Relaxed point defects in AlZr2Ag2 (I4/mmm)

Each is one defect in a periodic cell, named by the atoms that it adds and removes. Nearby atoms may have rearranged, and its site needn't be the most stable one. Unless it was free, the lattice is the bulk crystal's, which may come from another functional.

One Al vacancy (Ag20Al9Zr20), relaxed in r2SCAN:
49
Lattice="-9.1248 3.0416 0 -3.0416 -9.1248 0 7.604 4.5624 10.2604" pbc="T T T"
Al -9.029 -6.08 0.007
Al -3.029 -5.988 0.003
Al -9.086 -2.967 0.005
Al -6.083 -3.042 0
Al -6.004 -0.046 0.002
Zr -1.532 -7.622 1.902
Zr -1.495 -1.497 1.869
Zr -7.618 1.537 1.884
Zr -1.494 1.498 1.873
Zr -4.593 -4.598 2.029
Zr -1.525 -4.556 2.049
Zr -7.628 -4.528 2.039
Zr -4.531 -1.552 2.041
Zr -7.579 -1.487 2.031
Zr -4.553 1.526 2.041
Ag -3.003 -0.012 4.141
Ag -0.006 -0.014 4.099
Ag -3.059 -6.122 4.154
Ag -0.013 -6.073 4.182
Ag -6.069 -3.03 4.194
Ag -3.03 -3.022 4.169
Ag -0.001 -2.994 4.15
Ag -6.077 0.008 4.169
Ag -6.109 3.033 4.155
Ag -3.031 3.019 4.177
Ag 1.547 -4.554 6.105
Ag -1.531 -4.539 6.083
Ag -1.559 -1.509 6.12
Ag 1.515 -1.529 6.091
Ag -4.562 1.474 6.11
Ag -1.533 1.501 6.092
Ag 1.507 1.51 6.067
Ag -4.549 4.552 6.078
Ag -1.504 4.601 6.107
Ag -4.556 -1.507 6.161
Zr -0.01 -3.046 8.219
Zr -0.031 0.031 8.219
Zr 3.017 -0.034 8.229
Zr -3.037 3.036 8.211
Zr 3.066 3.007 8.222
Zr 0.031 3.077 8.232
Zr 3.055 -3.058 8.377
Zr -3.069 -3.019 8.387
Zr -3.068 -0.024 8.392
Zr -3.03 6.101 8.359
Al 1.442 -1.475 10.258
Al 4.523 1.446 10.255
Al -1.533 4.468 10.258
Al 4.466 4.559 10.254
